Relaxed point defects in PdSiO3 (Pmma)

Each is one defect in a periodic cell, named by the atoms that it adds and removes. Nearby atoms may have rearranged, and its site needn't be the most stable one. Unless it was free, the lattice is the bulk crystal's, which may come from another functional.

One Pd vacancy (O48Pd15Si16, charge -2), relaxed in r2SCAN+rVV10:
79
Lattice="-7.0848 5.8406 -5.6854 -7.0848 5.8406 5.6854 7.0848 5.8406 -5.6854" pbc="T T T"
O 0.269 10.217 -9.932
Pd -3.476 11.684 -8.558
Pd -0.002 8.845 -8.539
Pd 3.516 8.765 -8.499
O -3.05 10.222 -7.272
O -3.043 13.146 -7.274
O -0.283 10.22 -7.15
Si -1.663 10.229 -6.353
Si -1.758 7.312 -6.326
O 1.767 8.747 -5.85
O -5.265 8.767 -5.828
O -5.293 11.682 -5.814
O -5.265 14.597 -5.829
O -1.788 5.844 -5.565
O -1.817 8.758 -5.552
O -1.774 11.683 -5.558
O 5.316 5.843 -5.525
Si 1.773 7.3 -5.086
Si -5.322 10.213 -5.054
Si 1.73 10.221 -5.122
Si -5.326 13.151 -5.055
Si -5.424 7.297 -5.027
Si -5.427 16.068 -5.03
O 0.401 4.385 -4.171
O 3.138 4.389 -4.191
O -6.808 7.307 -4.237
O 0.406 7.301 -4.169
O 3.143 7.298 -4.193
O -6.711 10.208 -4.181
O 0.379 10.22 -4.177
O -6.716 13.156 -4.186
O -4.049 4.38 -4.099
O -4.041 7.304 -4.102
O -3.976 10.231 -4.109
O -3.981 13.135 -4.107
Pd -3.617 5.842 -2.816
Pd -0.004 5.843 -2.849
Pd -7.083 8.681 -2.847
Pd -3.563 8.759 -2.816
Pd 0.002 8.763 -2.845
Pd -7.084 11.683 -2.848
Pd -3.524 11.683 -2.808
O -10.185 10.232 -1.587
O -10.191 13.135 -1.585
O -3.15 4.387 -1.495
O -0.413 4.385 -1.528
O -7.36 7.307 -1.455
O -3.145 7.296 -1.498
O -0.408 7.3 -1.525
O -7.45 10.209 -1.51
O -3.08 10.215 -1.504
O -0.368 10.22 -1.511
O -3.087 13.15 -1.501
O -7.456 13.159 -1.515
Si -8.744 7.298 -0.665
Si -1.725 1.464 -0.568
Si -1.777 4.385 -0.606
Si -1.773 7.299 -0.606
Si -8.84 10.216 -0.64
Si -1.72 10.22 -0.567
O -5.316 5.842 -0.167
O -5.317 8.78 -0.164
O -5.323 11.684 -0.161
O -12.394 11.683 -0.135
O -8.902 8.769 0.134
O -1.767 2.938 0.158
O -1.763 5.842 0.154
O -1.768 8.746 0.158
Si -5.36 7.305 0.561
Si -5.315 10.227 0.599
O -3.992 4.375 1.493
O -6.712 7.306 1.506
O -3.999 7.311 1.495
Pd -3.516 2.919 2.809
Pd -7.081 5.843 2.84
Pd -3.554 5.844 2.799
Pd -7.088 8.763 2.838
Pd -3.52 8.767 2.81
O -7.459 7.306 4.172

One Si vacancy (O48Pd16Si15, charge -4), loosely relaxed in r2SCAN+rVV10:
79
Lattice="-7.0848 5.8406 -5.6854 -7.0848 5.8406 5.6854 7.0848 5.8406 -5.6854" pbc="T T T"
O 0.408 10.156 -9.849
Pd -0.257 11.701 -8.773
Pd -3.522 8.756 -8.423
Pd 0.012 8.767 -8.408
Pd 3.532 8.767 -8.407
O -2.983 10.283 -7.257
O -0.238 10.366 -7.204
O -3.285 13.142 -7.17
O -0.467 7.301 -7.024
O 4.015 7.3 -7.026
Si -1.863 13.141 -6.354
Si -1.632 10.298 -6.338
O -5.314 9.08 -6.168
Si -1.96 7.3 -5.926
O 1.771 8.794 -5.813
O -5.313 11.773 -5.759
O -5.312 14.51 -5.759
O -1.615 8.916 -5.546
O -1.731 11.737 -5.544
Si 1.77 7.3 -5.12
Si -5.313 10.227 -5.139
Si -5.311 16.056 -5.14
Si -5.312 13.141 -4.922
O -7.653 7.3 -4.469
O -2.973 7.3 -4.468
O -3.946 4.315 -4.163
O 0.433 7.301 -4.169
O 3.106 7.3 -4.165
O -6.678 10.286 -4.161
O -3.948 10.286 -4.162
O 0.408 4.342 -4.143
O 3.136 4.342 -4.141
O 0.407 10.259 -4.141
O -6.701 13.141 -4.032
O -3.922 13.142 -4.034
Pd -3.287 5.86 -3.086
Pd -7.344 8.74 -3.087
Pd -3.286 8.742 -3.087
Pd 0.023 5.842 -2.849
Pd 3.518 5.841 -2.845
Pd 0.023 8.759 -2.848
Pd 3.519 8.759 -2.846
Pd -0.018 2.916 -2.738
Pd -10.608 11.685 -2.737
Pd -7.072 11.675 -2.721
Pd -3.552 11.676 -2.723
Pd -0.015 11.686 -2.737
O -7.749 7.3 -1.757
O -2.879 7.301 -1.756
O -0.558 4.444 -1.574
O -10.065 10.157 -1.573
O -0.558 10.158 -1.574
O -3.302 4.526 -1.518
O -0.256 7.3 -1.487
O -7.321 10.075 -1.518
O -3.302 10.076 -1.518
O -10.202 13.141 -1.447
Si -1.908 4.458 -0.653
Si -1.678 7.301 -0.669
Si -8.715 10.143 -0.654
Si -1.907 10.144 -0.654
O -12.395 11.363 -0.483
Si -1.578 1.461 -0.24
O -5.312 5.887 -0.1
O -5.312 8.714 -0.1
O -5.313 11.648 -0.129
O -1.926 3.077 0.14
O -1.807 5.898 0.141
O -8.816 8.704 0.141
O -1.806 8.705 0.141
O -8.698 11.525 0.139
O -1.925 11.525 0.139
Si -5.313 4.412 0.637
Si -5.312 10.19 0.636
Si -5.312 7.301 0.727
O -3.951 4.418 1.546
O -6.663 7.301 1.628
O -3.962 7.3 1.627
O -7.504 7.3 4.24

One interstitial O atom (O49Pd16Si16, charge -2), loosely relaxed in r2SCAN+rVV10:
81
Lattice="-7.0848 5.8406 -5.6854 -7.0848 5.8406 5.6854 7.0848 5.8406 -5.6854" pbc="T T T"
O 0.438 10.162 -9.849
Pd -0.309 11.681 -8.768
Pd 0.007 8.74 -8.473
O -3.073 10.199 -7.27
O -0.314 10.309 -7.253
O -3.392 13.113 -7.142
Si -1.693 10.235 -6.37
Si -1.941 13.101 -6.36
Si -1.901 7.248 -6.093
O 1.771 8.751 -5.865
O -5.178 8.752 -5.755
O -5.283 11.671 -5.764
O -5.265 14.582 -5.761
O -5.258 5.877 -5.683
O -1.641 8.836 -5.586
O -1.812 11.672 -5.571
Si 1.719 7.278 -5.127
Si -4.785 7.32 -5
Si -5.401 10.206 -5.004
Si -5.274 13.127 -4.99
O -3.145 7.143 -4.799
O -7.568 7.281 -4.508
O -6.882 10.238 -4.309
O -3.83 4.312 -4.18
O 0.443 4.327 -4.151
O 3.177 4.355 -4.207
O 0.336 7.283 -4.231
O 3.04 7.279 -4.15
O 0.446 10.23 -4.158
O -6.67 13.128 -4.116
O -3.918 13.126 -4.067
O -4.219 10.252 -3.896
O -5.196 7.453 -3.441
Pd -3.124 5.853 -3.074
Pd -7.5 8.717 -3.123
Pd 0.065 5.819 -2.858
Pd 0.08 8.745 -2.853
Pd -10.569 11.655 -2.878
Pd -10.547 14.572 -2.888
Pd -3.379 2.904 -2.777
Pd 0.081 2.886 -2.776
Pd 3.472 5.816 -2.847
Pd 3.449 8.74 -2.836
Pd -7.155 11.65 -2.839
Pd -3.435 11.692 -2.73
Pd -3.911 8.738 -2.607
O -7.843 7.269 -1.776
O -3.024 4.491 -1.614
O -2.992 7.25 -1.623
O -7.457 10.072 -1.64
O -2.912 10.132 -1.628
O -10.211 13.113 -1.573
O -0.278 4.388 -1.488
O -0.285 7.283 -1.535
O -10.209 10.198 -1.54
O -0.201 10.169 -1.462
O -7.558 13.114 -1.471
O -2.836 13.134 -1.461
Si -1.682 7.288 -0.661
Si -8.792 10.126 -0.695
Si -1.696 4.431 -0.64
Si -1.636 10.144 -0.646
Si -1.461 1.441 -0.294
O -5.3 5.834 -0.171
O -5.307 8.724 -0.152
O -5.317 11.641 -0.173
O -1.852 3.033 0.103
O -1.702 5.872 0.138
O -8.87 8.69 0.102
O -1.685 8.705 0.139
O -8.611 11.517 0.072
O -1.794 11.527 0.12
Si -5.296 4.372 0.585
Si -5.284 7.271 0.623
Si -5.295 10.189 0.605
Si -12.332 10.219 0.679
O -3.92 4.357 1.482
O -3.886 7.273 1.474
O -6.621 7.274 1.564
Pd -6.98 5.828 2.919
O -7.284 7.284 4.26

One interstitial O atom (O49Pd16Si16, charge -1, atomic moments summing to 1 μB), loosely relaxed in r2SCAN+rVV10:
81
Lattice="-7.0848 5.8406 -5.6854 -7.0848 5.8406 5.6854 7.0848 5.8406 -5.6854" pbc="T T T"
O 0.435 10.155 -9.85
Pd -0.311 11.66 -8.768
Pd -0.004 8.733 -8.478
O -3.077 10.197 -7.258
O -0.317 10.3 -7.258
O -3.375 13.115 -7.149
Si -1.693 10.227 -6.365
Si -1.93 13.098 -6.357
Si -1.908 7.247 -6.09
O 1.781 8.749 -5.863
O -5.188 8.757 -5.758
O -5.289 11.676 -5.768
O -5.262 14.585 -5.764
O -5.266 5.885 -5.668
O -1.637 8.829 -5.58
O -1.794 11.671 -5.575
Si 1.732 7.277 -5.123
Si -4.795 7.331 -5.014
Si -5.401 10.215 -5.018
Si -5.28 13.132 -4.992
O -3.162 7.157 -4.771
O -7.549 7.265 -4.517
O -6.884 10.224 -4.31
O -3.831 4.323 -4.18
O 0.442 4.329 -4.153
O 3.184 4.35 -4.2
O 0.349 7.282 -4.227
O 0.458 10.226 -4.153
O 3.058 7.278 -4.147
O -6.68 13.123 -4.122
O -3.923 13.125 -4.068
O -4.237 10.256 -3.888
O -5.228 7.513 -3.428
Pd -3.147 5.866 -3.074
Pd -7.448 8.688 -3.138
Pd 0.062 5.818 -2.859
Pd 0.089 8.744 -2.852
Pd -10.578 11.656 -2.868
Pd -10.558 14.571 -2.875
Pd -3.385 2.906 -2.784
Pd 0.077 2.887 -2.783
Pd 3.476 5.809 -2.844
Pd 3.473 8.738 -2.84
Pd -7.17 11.646 -2.849
Pd -3.435 11.696 -2.733
Pd -3.919 8.757 -2.596
O -7.834 7.266 -1.792
O -7.463 10.059 -1.656
O -3.034 4.495 -1.618
O -2.994 7.266 -1.627
O -2.908 10.134 -1.632
O -10.236 13.11 -1.55
O -0.286 4.386 -1.491
O -0.288 7.282 -1.535
O -10.202 10.19 -1.542
O -0.199 10.171 -1.464
O -7.579 13.104 -1.484
O -2.839 13.137 -1.475
Si -1.681 7.29 -0.657
Si -8.789 10.124 -0.688
Si -1.705 4.429 -0.644
Si -1.629 10.146 -0.642
Si -1.463 1.442 -0.311
O -5.292 5.834 -0.167
O -5.3 8.723 -0.151
O -5.307 11.64 -0.171
O -1.848 3.029 0.109
O -1.71 5.87 0.134
O -8.855 8.685 0.102
O -1.686 8.708 0.142
O -8.623 11.517 0.078
O -1.796 11.534 0.118
Si -5.286 4.37 0.586
Si -5.281 7.271 0.629
Si -5.289 10.188 0.612
Si -12.335 10.218 0.678
O -3.906 4.356 1.486
O -3.886 7.273 1.487
O -6.623 7.275 1.563
Pd -6.974 5.828 2.915
O -7.284 7.285 4.255

One interstitial Pd atom (O48Pd17Si16, charge +2), loosely relaxed in r2SCAN+rVV10:
81
Lattice="-7.0848 5.8406 -5.6854 -7.0848 5.8406 5.6854 7.0848 5.8406 -5.6854" pbc="T T T"
O 0.329 10.223 -9.898
Pd -3.454 11.684 -8.582
Pd -0.082 11.685 -8.582
Pd 3.522 8.76 -8.523
O -3.148 10.233 -7.233
O -0.384 10.233 -7.231
O -3.124 13.139 -7.24
Si -1.768 7.3 -6.401
Si 5.314 7.299 -6.29
Si -1.767 10.239 -6.339
O -5.348 8.752 -5.837
O 1.806 8.751 -5.836
O -5.303 11.671 -5.832
O -5.302 14.61 -5.833
O -1.768 5.842 -5.606
O 5.314 5.828 -5.56
O -1.768 8.758 -5.605
O -1.767 11.679 -5.545
Si -5.499 7.3 -5.095
Si 1.959 7.299 -5.095
Si -5.358 10.212 -5.077
Si -5.326 13.141 -5.078
Si -5.356 16.069 -5.077
O -6.927 7.3 -4.277
O 3.388 7.3 -4.276
O 3.22 4.38 -4.213
O -6.759 10.219 -4.214
O -6.711 13.142 -4.191
O -3.966 13.14 -4.151
O -4.02 4.416 -4.106
O 0.484 4.414 -4.103
O -4.022 10.184 -4.104
O 0.479 10.182 -4.104
O -4.302 7.299 -3.953
O 0.765 7.297 -3.949
Pd -1.768 7.297 -3.583
Pd -10.542 8.755 -2.895
Pd -7.168 8.757 -2.897
Pd -7.095 11.676 -2.875
Pd -7.092 14.607 -2.873
Pd 0.022 2.919 -2.836
Pd -3.565 11.68 -2.836
Pd -3.734 5.837 -2.725
Pd 0.196 5.835 -2.722
Pd -3.735 8.762 -2.724
Pd 0.194 8.761 -2.723
O -7.496 7.301 -1.555
O -10.252 13.14 -1.556
O -7.455 13.141 -1.556
O -3.138 4.379 -1.525
O -0.398 4.378 -1.521
O -10.238 10.207 -1.544
O -7.474 10.209 -1.548
O -3.142 10.22 -1.523
O -0.401 10.219 -1.523
O -3.143 13.14 -1.526
O -3.228 7.299 -1.393
O -0.31 7.298 -1.39
Si -8.855 10.201 -0.654
Si -1.769 4.384 -0.605
Si -8.852 7.3 -0.617
Si -1.77 7.299 -0.551
Si -1.772 10.215 -0.605
O -12.433 11.688 -0.152
O -5.277 11.687 -0.151
O -5.323 5.829 -0.146
O -5.322 8.767 -0.145
O -1.771 2.93 0.125
O -8.852 8.762 0.139
O -1.771 5.83 0.16
O -1.771 8.768 0.159
Si -5.269 4.37 0.61
Si -5.3 7.298 0.61
Si -5.266 10.227 0.61
O -3.87 4.377 1.476
O -6.661 7.298 1.535
O -3.916 7.299 1.497
Pd -3.533 5.833 2.814
Pd -3.528 8.765 2.812
Pd -7.063 5.838 2.85
O -7.483 7.299 4.16

One interstitial Pd atom (O48Pd17Si16, charge +1, atomic moments summing to 1 μB), loosely relaxed in r2SCAN+rVV10:
81
Lattice="-7.0848 5.8406 -5.6854 -7.0848 5.8406 5.6854 7.0848 5.8406 -5.6854" pbc="T T T"
O 0.326 10.218 -9.901
Pd -3.455 11.686 -8.592
Pd -0.081 11.688 -8.59
Pd 3.527 8.759 -8.519
O -3.151 10.24 -7.238
O -0.383 10.241 -7.235
O -3.125 13.139 -7.245
Si -1.769 7.3 -6.384
Si -1.768 10.251 -6.353
O -5.345 8.754 -5.834
O 1.804 8.752 -5.834
O -5.303 11.673 -5.83
O -5.302 14.608 -5.83
O -1.769 5.822 -5.621
O 5.315 5.828 -5.553
O -1.769 8.778 -5.621
O -1.768 11.684 -5.55
Si -5.491 7.3 -5.089
Si 1.952 7.299 -5.09
Si -5.357 10.214 -5.073
Si -5.324 13.141 -5.074
Si -5.356 16.067 -5.073
O -6.928 7.3 -4.289
O 3.388 7.3 -4.29
O 3.222 4.375 -4.217
O -6.761 10.224 -4.217
O -6.707 13.142 -4.185
O -3.963 13.14 -4.152
O -4.025 4.412 -4.103
O 0.488 4.41 -4.1
O -4.027 10.188 -4.101
O 0.484 10.186 -4.102
O -4.299 7.299 -3.952
O 0.762 7.298 -3.949
Pd -1.768 7.299 -3.674
Pd -10.542 8.752 -2.905
Pd -7.167 8.754 -2.906
Pd -7.094 11.676 -2.87
Pd -7.092 14.607 -2.869
Pd 0.019 2.918 -2.832
Pd -3.56 11.681 -2.833
Pd -3.738 5.833 -2.713
Pd 0.201 5.832 -2.711
Pd -3.738 8.765 -2.713
Pd 0.2 8.765 -2.712
O -7.495 7.301 -1.559
O -7.471 10.201 -1.551
O -3.141 4.373 -1.512
O -0.395 4.372 -1.509
O -10.24 10.199 -1.549
O -3.145 10.226 -1.51
O -0.398 10.225 -1.51
O -10.251 13.14 -1.546
O -7.457 13.141 -1.546
O -3.139 13.14 -1.52
O -3.221 7.299 -1.393
O -0.317 7.298 -1.391
Si -8.855 10.189 -0.667
Si -1.771 1.459 -0.596
Si -1.769 4.384 -0.602
Si -8.853 7.3 -0.629
Si -1.77 7.299 -0.558
Si -1.771 10.214 -0.602
O -5.323 5.831 -0.143
O -5.322 8.766 -0.143
O -12.43 11.687 -0.149
O -5.279 11.685 -0.149
O -1.771 2.93 0.133
O -8.853 8.756 0.135
O -1.77 5.831 0.163
O -1.771 8.767 0.162
Si -5.27 4.372 0.614
Si -5.302 7.298 0.612
Si -5.267 10.225 0.613
O -3.867 4.382 1.471
O -6.664 7.298 1.534
O -3.92 7.299 1.503
Pd -3.533 5.833 2.818
Pd -3.53 8.765 2.816
Pd -7.067 5.839 2.854
O -7.487 7.299 4.166

One interstitial Si atom (O48Pd16Si17, charge +2), loosely relaxed in r2SCAN+rVV10:
81
Lattice="-7.0848 5.8406 -5.6854 -7.0848 5.8406 5.6854 7.0848 5.8406 -5.6854" pbc="T T T"
Pd -1.747 10.562 -9.485
O 1.014 10.477 -9.206
Si -0.105 11.649 -8.524
Pd 0.148 8.853 -8.351
O -0.422 10.419 -7.205
O -3.264 10.236 -7.071
O -3.252 13.165 -7.135
Si -1.828 7.322 -6.286
Si -1.835 13.106 -6.304
Si -1.83 10.256 -6.236
O 1.865 8.771 -5.894
O 5.475 5.856 -5.691
O -5.411 8.719 -5.675
O -5.361 11.709 -5.715
O -1.751 5.859 -5.568
O -5.383 14.695 -5.631
O -1.741 8.791 -5.55
O -1.803 11.701 -5.485
Si 1.79 7.308 -5.132
Si -5.247 7.268 -4.961
Si -5.291 10.225 -4.99
Si -5.28 13.18 -4.971
O -3.584 4.396 -4.27
O 0.364 7.308 -4.308
O 0.447 10.236 -4.294
O -3.808 7.3 -4.187
O -3.852 10.219 -4.193
O -3.832 13.172 -4.196
O 3.08 7.286 -4.105
O 2.918 4.389 -4.03
O -6.604 10.207 -4.011
O -6.588 13.22 -3.984
O -6.511 7.079 -3.833
Pd 0.023 5.852 -2.957
Pd 0.079 8.768 -2.966
Pd -3.302 5.849 -2.88
Pd -3.443 8.764 -2.866
Pd -3.461 11.7 -2.883
Pd -7.079 8.706 -2.783
Pd 3.507 8.775 -2.817
Pd -10.649 11.691 -2.807
Pd -7.091 11.702 -2.793
Pd 3.388 2.925 -2.729
Pd 3.283 5.864 -2.695
O -7.628 7.066 -1.72
O -0.253 10.237 -1.652
O -2.982 4.389 -1.551
O -0.268 4.391 -1.599
O -0.277 7.315 -1.609
O -3.065 10.239 -1.573
O -7.597 13.189 -1.577
O -3.038 7.307 -1.534
O -10.265 10.221 -1.483
O -7.522 10.209 -1.549
O -3.077 13.161 -1.544
O -10.33 13.149 -1.442
Si -1.632 10.219 -0.806
Si -1.657 1.51 -0.733
Si -1.632 7.3 -0.679
Si -1.609 4.395 -0.646
Si -8.871 10.222 -0.601
O -5.211 5.861 -0.221
O -5.255 8.773 -0.215
O -5.262 11.689 -0.213
O -1.626 8.794 0.043
O -12.414 11.666 -0.04
O -1.608 2.92 0.106
O -1.607 5.858 0.112
O -8.773 8.717 0.07
Si -5.387 10.231 0.538
Si -5.218 4.397 0.558
Si -5.252 7.317 0.565
Si -12.173 10.277 0.775
O -6.819 10.24 1.347
O -6.689 7.317 1.37
O -3.885 4.397 1.517
O -3.951 7.333 1.566
Pd -7.004 5.862 2.712
Pd -7.062 8.781 2.713
Pd -10.438 8.78 2.798
O -7.382 7.323 4.046

One interstitial Si atom (O48Pd16Si17, charge +1, atomic moments summing to 1 μB), loosely relaxed in r2SCAN+rVV10:
81
Lattice="-7.0848 5.8406 -5.6854 -7.0848 5.8406 5.6854 7.0848 5.8406 -5.6854" pbc="T T T"
Pd -1.46 10.355 -9.573
Si -0.019 11.644 -8.494
Pd -3.579 8.773 -8.45
Pd 0.282 8.857 -8.343
O -3.173 13.156 -7.184
O -3.119 10.245 -7.143
O -0.305 10.521 -7.126
Si -1.739 7.307 -6.286
Si -1.718 10.274 -6.256
Si -1.783 13.105 -6.313
O 1.83 8.78 -5.86
O -5.345 11.709 -5.798
O 5.286 5.863 -5.665
O -5.42 8.723 -5.736
O -1.679 8.798 -5.567
O -5.423 14.732 -5.604
O -1.748 5.85 -5.529
O -1.799 11.714 -5.469
Si 1.787 7.309 -5.109
Si -5.366 10.237 -5.053
Si -5.282 7.278 -4.997
Si -5.364 13.174 -5.01
O 0.354 4.394 -4.232
O -3.839 7.312 -4.225
O 0.401 7.306 -4.221
O -3.967 10.221 -4.185
O 0.412 10.24 -4.243
O -3.921 13.162 -4.211
O 3.04 4.382 -4.093
O 3.121 7.299 -4.141
O -6.724 10.218 -4.13
O -6.708 13.149 -4.107
O -6.563 7.121 -3.898
O -5.828 4.82 -3.418
Pd -3.252 5.845 -2.958
Pd 0.063 5.851 -2.874
Pd -3.519 8.762 -2.887
Pd 0.039 8.773 -2.908
Pd -3.57 11.702 -2.891
Pd 3.463 5.851 -2.784
Pd -7.115 8.73 -2.828
Pd -10.641 8.774 -2.828
Pd -10.621 11.691 -2.801
Pd -7.122 11.69 -2.828
O -7.564 7.096 -1.718
O -2.941 4.382 -1.633
O -3.064 7.285 -1.592
O -3.194 10.235 -1.576
O -0.394 10.24 -1.619
O -3.164 13.178 -1.566
O -0.241 4.383 -1.516
O -0.305 7.324 -1.544
O -10.255 10.213 -1.481
O -7.528 10.216 -1.545
O -7.477 13.1 -1.493
O -10.229 13.154 -1.472
Si -1.778 10.226 -0.776
Si -1.77 1.505 -0.712
Si -1.7 7.286 -0.675
Si -1.637 4.386 -0.641
Si -8.87 10.222 -0.581
O -5.225 5.867 -0.176
O -5.279 8.763 -0.178
O -5.277 11.686 -0.176
O -12.412 11.671 -0.077
O -1.787 8.773 0.036
O -1.705 2.919 0.114
O -1.699 5.845 0.109
O -8.737 8.71 0.079
Si -5.265 4.402 0.591
Si -5.256 7.316 0.61
Si -5.34 10.228 0.575
Si -12.15 10.311 0.797
O -10.597 10.219 1.328
O -6.672 7.316 1.448
O -3.927 4.401 1.541
O -3.928 7.326 1.569
Pd -10.456 8.773 2.74
Pd -7.066 5.859 2.764
Pd -7.045 8.773 2.793
O -7.469 7.306 4.101

O in place of one Pd atom (O49Pd15Si16, charge -2), loosely relaxed in r2SCAN+rVV10:
80
Lattice="-7.0848 5.8406 -5.6854 -7.0848 5.8406 5.6854 7.0848 5.8406 -5.6854" pbc="T T T"
O 0.273 10.132 -9.742
Pd 0.147 8.818 -8.333
O -2.702 10.196 -7.49
O -3.359 13.12 -7.232
O -0.278 7.262 -7.061
O 4.305 7.328 -7.116
O -0.016 10.136 -6.776
Si -1.889 13.105 -6.464
Si -1.764 7.259 -6.333
Si -1.581 10.209 -6.279
O 1.737 8.672 -5.884
O -5.29 11.719 -5.685
O -5.245 8.733 -5.606
O -1.879 8.721 -5.591
O -1.86 11.687 -5.609
O -5.256 14.677 -5.589
O 5.343 5.786 -5.465
Si 1.347 10.205 -5.343
Si 1.582 7.248 -5.135
Si -5.35 10.225 -4.952
Si -5.222 13.194 -4.914
Si -5.462 7.165 -4.831
O -7.14 7.388 -4.644
O 0.167 7.268 -4.268
O 0.028 10.227 -4.291
O -3.814 7.379 -4.206
O -6.803 10.241 -4.186
O -3.766 4.348 -4.129
O 0.409 4.369 -4.147
O 2.83 7.226 -4.086
O -4.041 10.307 -3.967
O -3.821 13.136 -4.048
O -6.593 13.18 -3.984
O -5.462 5.967 -3.437
Pd -7.352 8.641 -3.041
Pd -0.041 5.838 -2.857
Pd 3.518 5.805 -2.891
Pd -3.43 5.89 -2.926
Pd 3.23 8.745 -2.875
Pd -0.152 8.761 -2.919
Pd -0.068 11.676 -2.862
Pd -3.308 2.914 -2.769
Pd 0.079 2.917 -2.794
Pd -3.536 8.798 -2.807
Pd -7.089 11.654 -2.788
Pd -3.432 11.727 -2.677
O -7.753 7.179 -1.802
O -10.052 13.077 -1.748
O -3.007 4.47 -1.552
O -7.609 10.101 -1.624
O -10.357 10.2 -1.624
O -0.499 10.201 -1.576
O -0.291 4.404 -1.456
O -3.092 7.313 -1.533
O -0.39 7.31 -1.544
O -3.206 10.196 -1.387
Si -8.99 10.155 -0.728
Si -1.69 4.429 -0.574
Si -1.741 7.317 -0.603
Si -1.786 10.216 -0.554
Si -1.364 1.482 -0.312
O -5.402 5.891 -0.224
O -5.402 8.752 -0.196
O -5.403 11.63 -0.198
O -12.391 11.648 -0.13
O -8.975 8.709 0.042
O -8.93 11.608 0.056
O -1.799 3.026 0.206
O -1.721 5.887 0.184
O -1.732 8.741 0.184
Si -5.383 7.296 0.567
Si -5.332 10.192 0.579
Si -12.423 10.356 0.927
O -3.992 7.299 1.43
O -3.924 10.198 1.421
O -4.428 4.361 1.509
O -6.709 7.312 1.532
Pd -3.697 5.794 2.725
Pd -3.399 8.734 2.704
O -7.246 7.287 4.207

O in place of one Pd atom (O49Pd15Si16, charge -4), loosely relaxed in r2SCAN+rVV10:
80
Lattice="-7.0848 5.8406 -5.6854 -7.0848 5.8406 5.6854 7.0848 5.8406 -5.6854" pbc="T T T"
O -0.683 10.333 -7.485
O -2.671 13.157 -7.505
O -3.362 10.245 -7.239
O 3.92 7.324 -7.058
Si -1.897 10.255 -6.463
Si -1.908 7.375 -6.396
O 1.709 8.771 -5.897
O -5.28 11.631 -5.67
O -1.859 5.93 -5.615
O -5.248 8.665 -5.578
O -1.906 8.821 -5.629
O -1.865 11.673 -5.613
O -5.233 14.606 -5.611
O 5.35 5.881 -5.456
Si 1.764 7.334 -5.113
Si 1.696 10.219 -5.123
Si -5.24 10.128 -4.913
Si -5.333 13.129 -4.946
O -7.16 15.886 -4.727
Si -5.443 7.037 -4.646
O 0.176 4.415 -4.256
O 3.164 7.331 -4.26
O 0.416 7.317 -4.178
O -6.94 7.506 -4.158
O 0.35 10.201 -4.188
O -6.786 13.112 -4.167
O 2.826 4.455 -4.087
O -3.853 7.326 -4.074
O -6.622 10.212 -3.988
O -3.858 10.219 -4.008
O -4.033 13.043 -3.956
O -5.591 5.615 -3.526
Pd -7.364 14.718 -3.06
Pd -3.313 5.786 -2.911
Pd 3.527 5.877 -2.898
Pd -0.086 11.677 -2.869
Pd -0.021 5.849 -2.843
Pd 0.043 8.755 -2.816
Pd -7.09 11.717 -2.761
Pd -6.962 8.737 -2.661
Pd -3.372 8.743 -2.734
Pd -3.432 11.631 -2.65
O -10.045 10.282 -1.732
O -10.337 13.169 -1.637
O -7.601 13.279 -1.589
O -2.999 4.347 -1.543
O -0.297 4.35 -1.497
O -3.042 7.2 -1.504
O -0.31 7.286 -1.458
O -0.206 10.218 -1.507
O -2.801 10.183 -1.394
O -7.364 10.289 -1.322
O -7.078 7.36 -1.095
Si -1.68 4.354 -0.606
Si -1.713 7.238 -0.577
Si -8.64 7.304 -0.605
Si -8.858 10.267 -0.608
Si -1.751 1.465 -0.521
Si -1.368 10.169 -0.289
O -5.389 5.782 -0.22
O -5.348 8.851 -0.19
O -12.402 11.699 -0.179
O -5.378 11.734 -0.199
O -8.941 8.779 0.086
O -1.741 2.946 0.198
O -1.69 5.782 0.193
O -1.844 8.624 0.222
Si -5.747 7.312 0.323
Si -5.509 10.276 0.549
Si -12.518 10.38 0.882
O -7.054 7.292 1.389
O -10.818 10.13 1.436
O -4.024 4.377 1.464
O -4.445 7.315 1.517
Pd -3.391 2.946 2.714
Pd -3.709 5.883 2.743
Pd -7.21 8.755 2.787
Pd -3.866 8.777 2.813
Pd -10.567 8.731 2.855
O -7.558 7.31 4.123
